Relaxed structures from a DFT study of an O vacancy holding one H in amorphous Ga-Zn oxide (Ga:Zn = 5:1)

They can include metastable forms and reference structures, such as a clean host or a free molecule. Learned potentials proposed many of the starting structures, and made any amorphous part.

A periodic cell (Ga60HO101Zn12, charge +1), relaxed in r2SCAN:
174
Lattice="12.8936 0 0 0 12.8936 0 0 0 12.8936" pbc="T T T"
O 5.941 0.258 0.048
O 0.549 4.919 0.139
O 3.452 5.577 0.148
O 9.309 1.083 0.205
O 11.915 2.437 0.159
O 3.748 11.754 0.2
Ga 7.466 1.274 0.283
O 2.113 2.843 0.286
Zn 7.192 7.559 0.299
O 0.2 7.511 0.402
O 1.104 0.002 0.484
Ga 5.199 5.118 0.532
O 3.513 8.759 0.637
Ga 12.289 9.329 0.595
Zn 10.129 12.265 0.838
O 11.602 11.046 1.002
Ga 2.213 4.509 1.122
O 7.889 9.32 1.149
O 10.684 8.342 1.202
O 8.524 4.041 1.339
O 11.039 5.79 1.251
O 5.886 6.699 1.38
Ga 4.868 12.466 1.438
Zn 2.291 1.304 1.486
O 5.507 3.787 1.65
O 0.901 10.028 1.583
Ga 12.768 6.318 1.802
Ga 0.247 11.822 1.796
Ga 12.113 2.132 1.944
O 7.221 1.533 2.133
Ga 2.492 9.235 2.057
Ga 9.977 4.674 2.224
O 11.579 0.378 2.259
Ga 7.11 3.399 2.328
O 8.855 11.917 2.33
O 3.863 0.73 2.473
H 3.272 4.565 2.486
O 1.061 5.16 2.564
O 0.904 2.154 2.732
Ga 8.471 10.155 2.707
O 11.128 3.386 2.885
O 5.815 11.861 2.881
Ga 5.436 7.055 3.032
Ga 10.464 7.588 2.956
O 2.08 7.711 3.026
Ga 7.822 0.208 3.297
O 3.477 10.199 3.267
Ga 2.526 5.927 3.443
O 12.239 7.284 3.417
O 9.517 5.999 3.486
O 1.059 12.282 3.54
O 9.628 9.044 3.661
Zn 5.286 10.233 3.849
Ga 10.936 0.206 3.965
O 4.408 5.953 4.016
O 6.112 8.398 3.953
Ga 4.821 0.36 4.075
O 7.4 3.803 4.101
Ga 0.916 1.078 4.232
O 9.324 1.099 4.185
O 7.832 10.598 4.448
Ga 0.763 7.934 4.499
Zn 11.925 3.375 4.612
Zn 2.327 10.996 4.587
O 0.682 9.794 4.692
O 6.704 0.32 4.792
O 4.733 2.155 4.779
O 12.082 1.379 4.948
Zn 8.709 5.104 5.005
O 1.77 6.4 5.081
O 10.952 11.691 5.086
Ga 6.396 2.763 5.266
O 3.805 12.308 5.323
Ga 9.171 9.509 5.464
Ga 12.157 10.42 5.647
O 1.842 1.81 5.699
Ga 9.399 2.115 5.719
O 10.205 3.786 5.74
Ga 4.62 5.468 5.797
Ga 6.433 8.278 5.803
Ga 7.18 11.642 5.945
O 5.855 10.094 6.037
Ga 3.533 2.619 6.135
O 12.763 4.291 6.052
O 3.1 4.42 6.149
O 8.193 7.999 6.122
O 10.895 9.137 6.146
O 7.742 2.464 6.447
O 5.658 4.083 6.426
Ga 1.414 5.232 6.41
O 5.23 7.031 6.544
O 3.008 9.793 6.509
O 0.428 7.963 6.567
O 8.104 5.38 6.818
O 8.666 10.782 6.827
Zn 11.197 12.756 6.968
Ga 11.247 4.693 7.056
O 10.678 6.453 7.065
Ga 3.777 12.733 7.127
O 9.727 1.033 7.176
O 12.443 11.29 7.283
Ga 1.158 1.44 7.41
Ga 11.674 7.996 7.392
Ga 1.881 8.696 7.416
Ga 4.582 9.962 7.414
O 6.835 12.818 7.381
O 4.062 1.603 7.572
Ga 8.9 6.802 7.692
O 1.99 12.676 7.676
Ga 6.961 4.327 7.797
Ga 8.054 1.263 7.99
O 12.377 1.126 8.073
O 2.88 7.303 8.072
O 1.013 5.439 8.155
O 4.637 11.578 8.266
O 1.804 2.741 8.534
Ga 4.729 7.014 8.482
Ga 8.662 10.102 8.513
Ga 0.868 11.505 8.542
O 5.375 8.741 8.591
O 11.511 4.209 8.83
O 6.043 5.602 8.845
O 8.852 8.315 8.771
O 7.344 2.85 8.89
O 1.456 9.796 8.898
O 11.91 8.381 9.12
Ga 6.343 12.185 9.071
Ga 0.494 3.896 9.237
O 9.027 5.827 9.428
O 7.142 10.568 9.429
Zn 3.409 1.923 9.543
Ga 2.081 6.26 9.478
O 8.13 0.281 9.621
O 10.086 10.822 9.561
Ga 12.346 0.967 9.912
O 3.857 6.106 10.02
O 5.566 0.635 10.081
Ga 10.463 4.995 10.198
O 0.491 12.35 10.2
O 4.771 3.172 10.257
Ga 11.005 9.345 10.332
Ga 5.856 9.412 10.345
Ga 6.396 2.256 10.379
Ga 5.186 4.926 10.387
Ga 9.437 12.308 10.544
O 0.05 2.569 10.6
O 1.152 4.986 10.595
Zn 8.488 7.344 10.55
Ga 1.092 9.28 10.655
O 10.736 0.762 10.766
O 1.555 7.497 10.874
O 3.056 0.553 11.001
O 4.377 8.563 11.121
O 5.156 10.968 11.106
O 11.379 6.239 11.312
O 9.809 3.745 11.381
O 7.198 8.658 11.464
O 12.399 9.595 11.544
O 2.146 10.522 11.496
O 9.83 8.618 11.565
Ga 4.699 12.704 11.553
Ga 1.748 12.327 11.733
Ga 0.31 6.3 11.778
O 7.25 2.613 11.941
O 6.191 5.279 11.875
Ga 10.356 2.14 12.033
Zn 3.436 7.268 12.132
O 8.996 11.479 12.127
Ga 0.551 3.212 12.249
Ga 3.827 10.041 12.198
Zn 8.106 4.455 12.284
Ga 8.514 9.758 12.336
O 8.639 6.421 12.476
Ga 10.382 7.007 12.773

A periodic cell (Ga60HO101Zn12, charge +1), relaxed in HSE06:
174
Lattice="12.8936 0 0 0 12.8936 0 0 0 12.8936" pbc="T T T"
O 5.942 0.264 0.052
O 0.55 4.917 0.121
O 3.459 5.576 0.139
O 9.301 1.081 0.193
O 11.912 2.43 0.164
O 3.757 11.758 0.193
Ga 7.464 1.28 0.28
O 2.106 2.852 0.289
Zn 7.202 7.573 0.313
O 0.199 7.512 0.394
Ga 5.202 5.123 0.53
O 1.121 12.891 0.484
O 3.493 8.771 0.638
Ga 12.286 9.337 0.59
Zn 10.12 12.262 0.841
O 11.609 11.056 0.992
Ga 2.211 4.523 1.104
O 10.699 8.338 1.199
O 7.911 9.326 1.153
O 8.531 4.048 1.344
O 11.045 5.797 1.252
O 5.883 6.702 1.381
Ga 4.863 12.476 1.435
Zn 2.295 1.314 1.492
O 0.889 10.027 1.583
O 5.52 3.804 1.655
Ga 12.769 6.333 1.798
Ga 0.25 11.825 1.787
Ga 12.109 2.132 1.948
O 7.237 1.541 2.134
Ga 2.475 9.231 2.058
Ga 9.985 4.682 2.221
O 11.578 0.382 2.264
Ga 7.117 3.406 2.326
O 8.859 11.914 2.351
O 3.876 0.741 2.477
H 3.281 4.593 2.477
O 1.065 5.171 2.54
O 0.899 2.152 2.732
Ga 8.48 10.151 2.718
O 11.131 3.394 2.878
O 5.782 11.838 2.87
Ga 5.438 7.025 3.038
Ga 10.475 7.588 2.953
O 2.069 7.712 3.033
Ga 7.851 0.229 3.301
O 3.454 10.177 3.275
Ga 2.515 5.933 3.438
O 12.245 7.285 3.415
O 9.528 6.004 3.481
O 1.05 12.288 3.531
O 9.643 9.038 3.659
Zn 5.271 10.207 3.822
Ga 10.946 0.215 3.968
O 4.397 5.95 4.024
O 6.086 8.373 3.959
Ga 4.841 0.339 4.072
O 7.391 3.837 4.093
Ga 0.914 1.079 4.228
O 9.338 1.114 4.184
O 7.823 10.541 4.449
Ga 0.76 7.937 4.504
Zn 11.915 3.378 4.613
Zn 2.315 11.002 4.576
O 0.67 9.793 4.711
O 6.721 0.25 4.774
O 4.761 2.137 4.792
O 12.088 1.391 4.938
Zn 8.718 5.117 5.01
O 1.762 6.393 5.077
O 10.97 11.717 5.099
Ga 6.387 2.824 5.266
O 3.8 12.315 5.317
Ga 9.159 9.468 5.463
O 1.837 1.8 5.7
Ga 9.392 2.123 5.719
O 10.203 3.787 5.745
Ga 12.146 10.423 5.66
Ga 4.597 5.479 5.805
Ga 6.423 8.272 5.802
Ga 7.181 11.61 5.935
O 12.752 4.307 6.046
O 5.854 10.076 6.048
Ga 3.528 2.602 6.114
O 3.096 4.404 6.132
O 8.179 7.969 6.111
O 10.891 9.134 6.145
O 7.725 2.441 6.418
O 5.655 4.111 6.433
Ga 1.413 5.22 6.401
O 3.007 9.797 6.54
O 5.218 7.032 6.556
O 0.43 7.964 6.573
O 8.113 5.367 6.834
O 8.656 10.745 6.821
Zn 11.204 12.772 6.965
Ga 11.246 4.696 7.057
O 10.674 6.452 7.071
Ga 3.767 12.724 7.119
O 9.73 1.054 7.174
O 12.434 11.288 7.295
Ga 1.172 1.433 7.419
Ga 11.673 7.994 7.385
Ga 1.876 8.702 7.429
Ga 4.585 9.96 7.425
O 6.857 12.798 7.371
O 4.035 1.596 7.56
Ga 8.901 6.79 7.707
O 1.985 12.665 7.675
Ga 6.951 4.34 7.81
Ga 8.053 1.255 7.974
O 12.391 1.119 8.08
O 1.043 5.421 8.148
O 2.876 7.316 8.088
O 4.646 11.585 8.252
O 1.794 2.73 8.55
Ga 4.724 7.022 8.493
Ga 8.651 10.093 8.515
Ga 0.858 11.508 8.548
O 5.362 8.745 8.611
O 11.52 4.221 8.828
O 8.81 8.304 8.767
O 7.34 2.844 8.868
O 6.04 5.608 8.855
O 1.425 9.796 8.905
O 11.875 8.372 9.113
Ga 6.348 12.187 9.057
Ga 0.499 3.901 9.24
O 9.038 5.828 9.438
O 7.137 10.572 9.428
Zn 3.414 1.932 9.544
Ga 2.082 6.264 9.479
O 8.143 0.283 9.607
O 10.071 10.812 9.564
Ga 12.354 0.975 9.917
O 3.856 6.101 10.012
O 5.588 0.628 10.085
O 4.789 3.174 10.242
Ga 10.469 4.991 10.201
O 0.505 12.366 10.204
Ga 11.005 9.348 10.332
Ga 6.407 2.253 10.366
Ga 5.183 4.928 10.39
Ga 5.861 9.418 10.356
Ga 9.438 12.308 10.539
O 0.047 2.579 10.607
O 1.142 5.006 10.583
Zn 8.494 7.35 10.558
Ga 1.098 9.284 10.665
O 10.742 0.758 10.764
O 1.554 7.502 10.876
O 3.074 0.555 11.004
O 4.398 8.563 11.147
O 5.151 10.967 11.108
O 11.375 6.236 11.317
O 9.817 3.738 11.378
O 7.205 8.672 11.474
O 12.401 9.595 11.539
O 2.152 10.527 11.493
O 9.835 8.623 11.567
Ga 4.713 12.703 11.55
Ga 1.767 12.332 11.733
Ga 0.304 6.303 11.773
O 7.253 2.607 11.93
O 6.187 5.264 11.876
Ga 10.358 2.133 12.03
Zn 3.422 7.282 12.146
O 9.005 11.476 12.119
Ga 3.828 10.045 12.2
Ga 0.542 3.207 12.26
Zn 8.114 4.454 12.285
Ga 8.522 9.761 12.337
O 8.642 6.429 12.482
Ga 10.386 7.008 12.773
